Relaxed structures: LaNiAl4Ge2

In LaNiAl4Ge2, every Ni atom was replaced by Fe, Co, Pd or Pt. Each began in the structure of LaNiAl4Ge2, and the atoms and the lattice relaxed within its symmetry.

LaNiAl4Ge2 (R-3m), relaxed in optPBE-vdW (VASP):
{"group": "R-3m", "cell": {"a": 4.157, "c": 31.977}, "sites": [["Al", "6c", 0, 0, 0.188], ["Al", "6c", 0, 0, 0.4245], ["Ge", "6c", 0, 0, 0.2729], ["La", "3a", 0, 0, 0], ["Ni", "3b", 0, 0, 0.5]]}

LaNiAl4Ge2 (R-3m), relaxed in HSE12 (our DFT code):
{"group": "R-3m", "cell": {"a": 4.12, "c": 31.671}, "sites": [["Al", "6c", 0, 0, 0.1879], ["Al", "6c", 0, 0, 0.4248], ["Ge", "6c", 0, 0, 0.2726], ["La", "3a", 0, 0, 0], ["Ni", "3b", 0, 0, 0.5]]}

LaFeAl4Ge2 (R-3m), relaxed in PBEsol (our DFT code):
{"group": "R-3m", "cell": {"a": 4.066, "c": 32.136}, "sites": [["Al", "6c", 0, 0, 0.1905], ["Al", "6c", 0, 0, 0.4247], ["Fe", "3b", 0, 0, 0.5], ["Ge", "6c", 0, 0, 0.2745], ["La", "3a", 0, 0, 0]]}

LaFeAl4Ge2 (R-3m), relaxed in optPBE-vdW (VASP):
{"group": "R-3m", "cell": {"a": 4.113, "c": 32.66}, "sites": [["Al", "6c", 0, 0, 0.1906], ["Al", "6c", 0, 0, 0.425], ["Fe", "3b", 0, 0, 0.5], ["Ge", "6c", 0, 0, 0.274], ["La", "3a", 0, 0, 0]]}

LaFeAl4Ge2 (R-3m), relaxed in HSE12 (our DFT code):
{"group": "R-3m", "cell": {"a": 4.07, "c": 32.261}, "sites": [["Al", "6c", 0, 0, 0.1899], ["Al", "6c", 0, 0, 0.4254], ["Fe", "3b", 0, 0, 0.5], ["Ge", "6c", 0, 0, 0.2734], ["La", "3a", 0, 0, 0]]}

LaCoAl4Ge2 (R-3m), relaxed in PBEsol (our DFT code):
{"group": "R-3m", "cell": {"a": 4.082, "c": 31.724}, "sites": [["Al", "6c", 0, 0, 0.1888], ["Al", "6c", 0, 0, 0.425], ["Co", "3b", 0, 0, 0.5], ["Ge", "6c", 0, 0, 0.2737], ["La", "3a", 0, 0, 0]]}

LaCoAl4Ge2 (R-3m), relaxed in optPBE-vdW (VASP):
{"group": "R-3m", "cell": {"a": 4.129, "c": 32.245}, "sites": [["Al", "6c", 0, 0, 0.1888], ["Al", "6c", 0, 0, 0.4253], ["Co", "3b", 0, 0, 0.5], ["Ge", "6c", 0, 0, 0.2732], ["La", "3a", 0, 0, 0]]}

LaCoAl4Ge2 (R-3m), relaxed in HSE12 (our DFT code):
{"group": "R-3m", "cell": {"a": 4.087, "c": 31.912}, "sites": [["Al", "6c", 0, 0, 0.1886], ["Al", "6c", 0, 0, 0.4257], ["Co", "3b", 0, 0, 0.5], ["Ge", "6c", 0, 0, 0.2727], ["La", "3a", 0, 0, 0]]}

LaPdAl4Ge2 (R-3m), relaxed in PBEsol (our DFT code):
{"group": "R-3m", "cell": {"a": 4.178, "c": 31.861}, "sites": [["Al", "6c", 0, 0, 0.1909], ["Al", "6c", 0, 0, 0.4208], ["Ge", "6c", 0, 0, 0.2747], ["La", "3a", 0, 0, 0], ["Pd", "3b", 0, 0, 0.5]]}

LaPdAl4Ge2 (R-3m), relaxed in optPBE-vdW (VASP):
{"group": "R-3m", "cell": {"a": 4.225, "c": 32.389}, "sites": [["Al", "6c", 0, 0, 0.1907], ["Al", "6c", 0, 0, 0.4212], ["Ge", "6c", 0, 0, 0.2742], ["La", "3a", 0, 0, 0], ["Pd", "3b", 0, 0, 0.5]]}

LaPdAl4Ge2 (R-3m), relaxed in HSE12 (our DFT code):
{"group": "R-3m", "cell": {"a": 4.194, "c": 32.059}, "sites": [["Al", "6c", 0, 0, 0.19], ["Al", "6c", 0, 0, 0.4216], ["Ge", "6c", 0, 0, 0.274], ["La", "3a", 0, 0, 0], ["Pd", "3b", 0, 0, 0.5]]}

LaPtAl4Ge2 (R-3m), relaxed in PBEsol (our DFT code):
{"group": "R-3m", "cell": {"a": 4.187, "c": 31.814}, "sites": [["Al", "6c", 0, 0, 0.1906], ["Al", "6c", 0, 0, 0.4207], ["Ge", "6c", 0, 0, 0.2749], ["La", "3a", 0, 0, 0], ["Pt", "3b", 0, 0, 0.5]]}

LaPtAl4Ge2 (R-3m), relaxed in optPBE-vdW (VASP):
{"group": "R-3m", "cell": {"a": 4.232, "c": 32.342}, "sites": [["Al", "6c", 0, 0, 0.1904], ["Al", "6c", 0, 0, 0.4211], ["Ge", "6c", 0, 0, 0.2743], ["La", "3a", 0, 0, 0], ["Pt", "3b", 0, 0, 0.5]]}

LaPtAl4Ge2 (R-3m), relaxed in HSE06 (our DFT code):
{"group": "R-3m", "cell": {"a": 4.204, "c": 32.056}, "sites": [["Al", "6c", 0, 0, 0.1898], ["Al", "6c", 0, 0, 0.4215], ["Ge", "6c", 0, 0, 0.2741], ["La", "3a", 0, 0, 0], ["Pt", "3b", 0, 0, 0.5]]}

LaPtAl4Ge2 (R-3m), relaxed in HSE12 (our DFT code):
{"group": "R-3m", "cell": {"a": 4.2, "c": 32.046}, "sites": [["Al", "6c", 0, 0, 0.1897], ["Al", "6c", 0, 0, 0.4216], ["Ge", "6c", 0, 0, 0.2741], ["La", "3a", 0, 0, 0], ["Pt", "3b", 0, 0, 0.5]]}

LaPtAl4Ge2 (R-3m), held on the lattice of LaNiAl4Ge2, relaxed in r2SCAN (our DFT code):
{"group": "R-3m", "cell": {"a": 4.122, "c": 31.775}, "sites": [["Al", "6c", 0, 0, 0.1911], ["Al", "6c", 0, 0, 0.4212], ["Ge", "6c", 0, 0, 0.2741], ["La", "3a", 0, 0, 0], ["Pt", "3b", 0, 0, 0.5]]}

LaPtAl4Ge2 (R-3m), held on the lattice of LaNiAl4Ge2, relaxed in PBEsol (our DFT code):
{"group": "R-3m", "cell": {"a": 4.109, "c": 31.468}, "sites": [["Al", "6c", 0, 0, 0.1916], ["Al", "6c", 0, 0, 0.4203], ["Ge", "6c", 0, 0, 0.2752], ["La", "3a", 0, 0, 0], ["Pt", "3b", 0, 0, 0.5]]}

LaPtAl4Ge2 (R-3m), held on the lattice of LaNiAl4Ge2, relaxed in optPBE-vdW (VASP):
{"group": "R-3m", "cell": {"a": 4.157, "c": 31.978}, "sites": [["Al", "6c", 0, 0, 0.1912], ["Al", "6c", 0, 0, 0.4207], ["Ge", "6c", 0, 0, 0.2746], ["La", "3a", 0, 0, 0], ["Pt", "3b", 0, 0, 0.5]]}

LaPtAl4Ge2 (R-3m), held on the lattice of LaNiAl4Ge2, relaxed in HSE12 (our DFT code):
{"group": "R-3m", "cell": {"a": 4.12, "c": 31.671}, "sites": [["Al", "6c", 0, 0, 0.1907], ["Al", "6c", 0, 0, 0.4212], ["Ge", "6c", 0, 0, 0.2744], ["La", "3a", 0, 0, 0], ["Pt", "3b", 0, 0, 0.5]]}
